Relaxed surfaces of Sc3C2Br (P-3m1)

Miller indices refer to the conventional cell with roughly a = 3.4 Å, c = 9.0 Å. A slab's termination, or an adsorbate's site, needn't be the most stable one. Unless it was free, the lattice is the bulk crystal's, which may come from another functional.

A (0001) slab (4 Br, 8 C and 12 Sc atoms), relaxed in r2SCAN:
24
Lattice="3.4314 0 0 0 5.9433 0 0 0 33.4955" pbc="T T F"
Br 0 0.122 7.601
Sc 1.716 5.016 9.608
Sc 0 1.919 9.695
C 0 3.952 10.596
C 1.716 0.996 10.707
Sc 1.716 2.981 12.079
Sc 0 5.937 12.122
C 1.716 4.948 13.542
C 0 1.981 13.552
Sc 1.716 0.997 14.545
Sc 0 3.954 14.547
Br 0 0 16.748
Br 1.716 2.972 16.748
Sc 1.716 4.961 18.948
Sc 0 1.975 18.951
C 1.716 0.991 19.944
C 0 3.967 19.953
Sc 1.716 2.978 21.373
Sc 0 5.934 21.416
C 0 1.976 22.788
C 1.716 4.963 22.899
Sc 1.716 1.053 23.801
Sc 0 3.899 23.887
Br 1.716 2.85 25.894

A (01-12) slab (5 Br, 10 C and 15 Sc atoms), relaxed in r2SCAN:
30
Lattice="3.4314 0 0 0 11.035 0 0 0 25.6188" pbc="T T F"
Br 0 3.853 7.264
Sc 1.716 6.361 7.57
C 0 7.616 7.842
Sc 1.716 9.502 7.988
C 0 0.055 8.071
Sc 1.716 1.462 8.125
Sc 0 7.909 10.034
Br 1.716 5.446 10.176
Sc 0 0.019 10.339
C 1.716 9.248 10.318
C 1.716 1.76 10.352
Sc 0 3.112 10.624
Sc 1.716 9.519 12.495
Sc 1.716 1.601 12.809
C 0 3.352 12.823
Br 0 7.118 12.809
C 0 10.884 12.796
Sc 1.716 4.717 13.124
Sc 0 0.089 14.994
C 1.716 1.441 15.267
Sc 0 3.182 15.28
C 1.716 4.988 15.301
Br 1.716 8.79 15.442
Sc 0 6.327 15.585
Sc 1.716 1.739 17.494
C 0 3.146 17.547
Sc 1.716 4.734 17.63
C 0 6.62 17.777
Sc 1.716 7.875 18.048
Br 0 10.383 18.355

A (01-13) slab (10 Br, 20 C and 30 Sc atoms), relaxed in r2SCAN:
60
Lattice="6.8628 0 0 -1.7157 12.8812 0 0 0 25.6249" pbc="T T F"
Br 0 2.749 7.064
Sc 1.657 0.917 8.296
Sc 5.205 0.917 8.296
C 1.716 12.468 8.49
C 5.147 12.387 8.577
Sc 0.005 10.876 8.755
Sc 3.427 10.876 8.754
Sc 0.001 7.759 8.929
Sc 3.431 7.759 8.94
C 1.715 9.044 8.973
C 5.148 9.032 8.97
Br 1.73 5.336 9.173
Br 5.132 5.331 9.183
Sc 0 3.103 10.306
C 1.719 1.719 10.388
C 5.144 1.719 10.389
Sc 3.432 3.117 10.373
Sc 3.431 0.02 10.737
Sc 5.147 12.874 10.775
Sc 1.716 9.755 11.073
Sc 5.147 9.761 11.06
C 0.006 11.117 11.103
C 3.425 11.118 11.103
Br 0 7.411 11.661
Br 3.431 7.419 11.673
C 0 3.776 12.435
Sc 1.706 5.17 12.443
Sc 5.157 5.169 12.442
C 3.431 3.778 12.453
Sc 1.716 2.057 12.812
Sc 5.147 2.057 12.812
C 0 0.335 13.172
C 3.431 0.338 13.189
Sc 0.01 11.825 13.182
Sc 3.421 11.825 13.183
Br 1.716 9.583 13.964
Br 5.147 9.576 13.952
C 1.709 5.877 14.522
C 5.154 5.877 14.522
Sc 0 7.24 14.552
Sc 3.431 7.234 14.564
Sc 3.432 4.12 14.85
Sc 0 4.093 14.888
C 1.713 2.394 15.237
C 5.15 2.395 15.236
Sc 0 0.996 15.251
Sc 3.432 1.01 15.318
Br 3.446 11.664 16.442
Br -0.014 11.658 16.452
C 0.001 7.95 16.651
C 3.431 7.962 16.655
Sc 1.715 9.236 16.696
Sc 5.148 9.236 16.685
Sc 1.711 6.118 16.87
Sc 5.152 6.118 16.871
C 3.431 4.607 17.048
C 0 4.526 17.135
Sc 1.774 3.197 17.329
Sc 5.089 3.197 17.329
Br 3.432 1.364 18.561

A (10-10) slab (5 Br, 10 C and 15 Sc atoms), relaxed in r2SCAN:
30
Lattice="3.4314 0 0 0 9.2977 0 0 0 30.7489" pbc="T T F"
Sc 1.716 7.16 7.616
C 0 8.032 8.45
Br 1.716 4.894 8.913
Sc 1.716 0.115 9.681
Sc 0 6.86 10.401
C 0 1.331 10.62
Sc 1.716 2.463 11.436
C 1.716 7.825 11.392
Br 0 4.666 12.231
Sc 0 0.023 12.465
C 1.716 1.464 13.446
Sc 1.716 6.847 13.371
Sc 0 2.457 14.414
C 0 7.836 14.367
Sc 1.716 0 15.374
Br 1.716 4.649 15.374
Sc 0 6.84 16.335
C 0 1.462 16.382
C 1.716 7.834 17.303
Sc 1.716 2.45 17.378
Sc 0 9.275 18.283
Br 0 4.631 18.518
Sc 1.716 6.835 19.313
C 1.716 1.473 19.357
C 0 7.966 20.129
Sc 0 2.437 20.348
Sc 1.716 9.182 21.068
Br 1.716 4.404 21.836
C 0 1.266 22.299
Sc 1.716 2.138 23.133

A (01-11) slab (5 Br, 10 C and 15 Sc atoms), relaxed in r2SCAN with the first 12 atoms held:
30
Lattice="3.4314 0 0 -1.7157 9.7611 0 0 0 28.7801" pbc="T T F"
Sc 1.716 0.905 11.696
C 0 2.585 12.199
Sc 1.716 3.838 12.838
Br 0 6.238 13.111
Sc 1.716 8.637 13.384
C 1.716 0.129 14.024
Sc 0 1.809 14.527
C 1.716 3.489 15.03
Sc 0 4.743 15.669
Br 1.716 7.142 15.942
Sc 0 9.542 16.215
C 0 1.034 16.854
Br 0 5.432 6.351
Sc 1.716 7.043 7.65
C 0 8.205 8.446
Sc 0 0.048 9.032
C 1.716 1.6 9.57
Sc 0 2.91 9.959
Br 1.716 5.305 9.954
Sc 0 7.718 10.556
C 1.716 8.948 11.241
Sc 1.716 2.686 17.289
C 0 4.451 17.857
Sc 1.716 5.647 18.461
Sc 0 0.728 19.04
Br 0 8.116 19.297
C 1.716 2.045 19.492
Sc 0 3.507 19.971
C 1.716 5.235 20.684
Sc 0 6.263 21.323

A (01-13) slab (5 Br, 10 C and 15 Sc atoms), relaxed in r2SCAN with the first 10 atoms held:
30
Lattice="3.4314 0 0 -1.7157 12.8812 0 0 0 24.8389" pbc="T T F"
Sc 0 0 10.667
Sc 1.716 9.744 10.93
C 0 11.151 10.954
Br 0 7.469 11.74
C 0 3.787 12.526
Sc 1.716 5.193 12.549
Sc 1.716 2.057 12.812
C 0 0.327 13.099
Sc 0 11.801 13.075
Br 1.716 9.526 13.885
Br 0 2.941 7.328
Sc 1.716 1.021 8.241
C 1.716 12.447 8.483
Sc 0 10.928 8.633
Sc 0 7.747 8.88
C 1.716 9.018 8.885
Br 1.716 5.419 9.398
Sc 0 3.111 10.3
C 1.716 1.741 10.432
C 1.716 5.858 14.64
Sc 0 7.219 14.597
Sc 0 4.056 14.89
Sc 0 0.928 15.21
C 1.716 2.335 15.298
Br 0 11.673 16.58
C 0 7.943 16.685
Sc 1.716 9.227 16.661
Sc 1.716 6.098 16.917
C 0 4.498 17.192
Sc 1.716 3.165 17.331
